Relaxed structures: Cccm SrGa2Te4(010) on P63/mmc MoSe2(0001)

1 cell of SrGa2Te4(010) on 8 of MoSe2(0001), with [100] along [11-20]; the film is strained by −1.5% and −2.1% in the plane and +1.3% along its normal. The learned potential PET-MAD placed the film on the substrate, for up to three pairs of terminations. DFT then relaxed up to 6 Å on each side of the interface, with the rest of the substrate held and the rest of the film rigid, and the same atoms of each slab alone.

The interface (16 Ga, 32 Mo, 64 Se, 8 Sr and 32 Te atoms), relaxed in r2SCAN+rVV10:
152
Lattice="6.6199 0 0 0 11.466 0 0 0 61.44" pbc="T T F"
Se 1.66 0.955 6.602
Se 4.97 0.955 6.602
Se 0.005 3.822 6.602
Se 3.315 3.822 6.602
Se 1.66 6.688 6.602
Se 4.97 6.688 6.602
Se 0.005 9.555 6.602
Se 3.315 9.555 6.602
Mo 0.003 1.91 8.257
Mo 3.313 1.91 8.257
Mo 1.658 4.777 8.257
Mo 4.968 4.777 8.257
Mo 0.003 7.643 8.257
Mo 3.313 7.643 8.257
Mo 1.658 10.51 8.257
Mo 4.968 10.51 8.257
Se 1.657 0.954 9.906
Se 4.967 0.954 9.906
Se 0.002 3.82 9.906
Se 3.312 3.82 9.906
Se 1.657 6.687 9.906
Se 4.967 6.687 9.906
Se 0.002 9.553 9.906
Se 3.312 9.553 9.906
Se 0 1.911 13.191
Se 3.31 1.911 13.191
Se 1.655 4.777 13.191
Se 4.965 4.777 13.191
Se 0 7.644 13.191
Se 3.31 7.644 13.191
Se 1.655 10.51 13.191
Se 4.965 10.51 13.191
Mo 1.655 0.956 14.85
Mo 4.965 0.956 14.85
Mo 0 3.822 14.85
Mo 3.31 3.822 14.85
Mo 1.655 6.688 14.85
Mo 4.965 6.688 14.85
Mo 0 9.555 14.85
Mo 3.31 9.555 14.85
Se 0 1.911 16.509
Se 3.31 1.911 16.509
Se 1.655 4.777 16.509
Se 4.965 4.777 16.509
Se 0 7.644 16.509
Se 3.31 7.644 16.509
Se 1.655 10.51 16.509
Se 4.965 10.51 16.509
Se 1.655 0.956 19.754
Se 4.965 0.956 19.754
Se 0 3.822 19.754
Se 3.31 3.822 19.754
Se 1.655 6.688 19.754
Se 4.965 6.688 19.754
Se 0 9.555 19.754
Se 3.31 9.555 19.754
Mo 0 1.911 21.413
Mo 3.31 1.911 21.413
Mo 1.655 4.777 21.413
Mo 4.965 4.777 21.413
Mo 0 7.644 21.413
Mo 3.31 7.644 21.413
Mo 1.655 10.51 21.413
Mo 4.965 10.51 21.413
Se 1.655 0.956 23.072
Se 4.965 0.956 23.072
Se 0 3.822 23.072
Se 3.31 3.822 23.072
Se 1.655 6.688 23.072
Se 4.965 6.688 23.072
Se 0 9.555 23.072
Se 3.31 9.555 23.072
Se 3.312 1.927 26.326
Se 6.605 1.927 26.318
Se 1.653 4.789 26.336
Se 4.961 4.781 26.326
Se 3.303 7.65 26.324
Se 0.006 7.651 26.326
Se 1.649 10.503 26.325
Se 4.965 10.513 26.337
Mo 1.641 0.965 27.953
Mo 4.965 0.965 27.989
Mo 3.306 3.84 27.994
Mo 6.617 3.832 27.99
Mo 1.654 6.697 27.996
Mo 4.965 6.696 27.967
Mo 3.308 9.553 27.987
Mo 6.617 9.55 27.995
Se 0.006 1.919 29.64
Se 3.287 1.915 29.625
Se 4.965 4.8 29.646
Se 3.322 7.639 29.643
Se 6.609 7.637 29.65
Se 1.649 10.53 29.624
Se 4.964 10.513 29.648
Se 1.65 4.789 29.662
Sr 3.27 11.405 32.402
Te 4.825 2.826 32.826
Te 1.776 8.473 32.825
Ga 6.54 2.867 34.814
Te 1.578 4.866 34.797
Te 5.015 6.462 34.791
Ga 0.045 8.471 34.804
Te 1.581 0.823 34.969
Ga 3.237 2.891 34.969
Ga 3.35 8.432 34.971
Te 4.996 10.507 34.958
Te 4.956 2.805 36.941
Te 1.624 8.53 36.938
Sr 6.602 5.667 37.825
Sr 6.595 11.398 37.827
Te 1.58 2.799 38.732
Te 4.997 8.532 38.732
Ga 3.293 2.8 40.713
Ga 3.284 8.532 40.713
Te 4.943 0.756 40.787
Te 4.944 4.842 40.783
Te 1.633 6.489 40.787
Te 1.635 10.576 40.783
Ga 6.594 2.799 40.856
Ga 6.603 8.534 40.856
Te 1.687 2.8 42.837
Te 4.891 8.534 42.838
Sr 3.292 5.667 43.743
Sr 3.285 11.398 43.745
Te 4.891 2.799 44.65
Te 1.687 8.532 44.65
Ga 6.603 2.8 46.631
Ga 6.594 8.532 46.631
Te 1.633 0.756 46.705
Te 1.634 4.842 46.701
Te 4.943 6.489 46.705
Te 4.945 10.576 46.702
Ga 3.284 2.799 46.774
Ga 3.293 8.534 46.774
Te 4.997 2.8 48.755
Te 1.581 8.534 48.756
Sr 6.602 5.667 49.661
Sr 6.595 11.398 49.663
Te 1.654 2.792 50.548
Te 4.926 8.536 50.544
Ga 3.365 2.693 52.529
Te 5.055 4.752 52.479
Te 1.522 6.575 52.482
Ga 3.212 8.634 52.522
Te 5.03 0.723 52.675
Ga 0.097 2.704 52.693
Ga 6.482 8.628 52.69
Te 1.551 10.608 52.669
Te 1.814 2.753 54.707
Te 4.765 8.569 54.703
Sr 3.29 5.663 54.868

The strained slab of Cccm SrGa2Te4(010) alone (16 Ga, 8 Sr and 32 Te atoms), relaxed in r2SCAN+rVV10:
56
Lattice="6.6199 0 0 0 11.466 0 0 0 35.84" pbc="T T F"
Sr 3.282 11.411 6.732
Te 4.777 2.844 6.946
Te 1.793 8.509 6.943
Ga 6.496 2.889 8.947
Ga 0.074 8.466 8.945
Te 1.551 4.878 8.97
Te 5.019 6.476 8.97
Ga 3.225 2.917 9.118
Ga 3.344 8.437 9.116
Te 1.552 0.856 9.175
Te 5.017 10.498 9.171
Te 4.938 2.821 11.093
Te 1.631 8.537 11.091
Sr 6.597 5.68 12.002
Sr 6.59 11.411 12.004
Te 1.575 2.812 12.909
Te 4.992 8.545 12.909
Ga 3.288 2.812 14.89
Ga 3.279 8.544 14.89
Te 4.938 0.769 14.964
Ga 6.589 2.812 15.033
Te 4.939 4.855 14.96
Te 1.628 6.502 14.964
Ga 6.598 8.546 15.033
Te 1.63 10.589 14.961
Te 1.682 2.813 17.014
Te 4.886 8.546 17.015
Sr 3.287 5.68 17.921
Sr 3.28 11.411 17.922
Te 4.886 2.812 18.827
Te 1.682 8.545 18.827
Ga 6.598 2.812 20.808
Ga 6.589 8.544 20.808
Te 1.628 0.769 20.882
Te 1.629 4.855 20.878
Te 4.938 6.502 20.882
Te 4.94 10.589 20.879
Ga 3.279 2.812 20.951
Ga 3.288 8.546 20.951
Te 4.992 2.813 22.932
Te 1.576 8.546 22.933
Sr 6.597 5.68 23.839
Sr 6.59 11.411 23.84
Te 1.649 2.805 24.726
Te 4.921 8.549 24.721
Ga 3.36 2.706 26.706
Te 5.05 4.765 26.656
Te 1.517 6.588 26.659
Ga 3.207 8.647 26.7
Te 1.546 10.621 26.846
Te 5.025 0.735 26.852
Ga 0.092 2.717 26.87
Ga 6.477 8.641 26.867
Te 1.809 2.766 28.884
Te 4.76 8.581 28.881
Sr 3.285 5.676 29.046
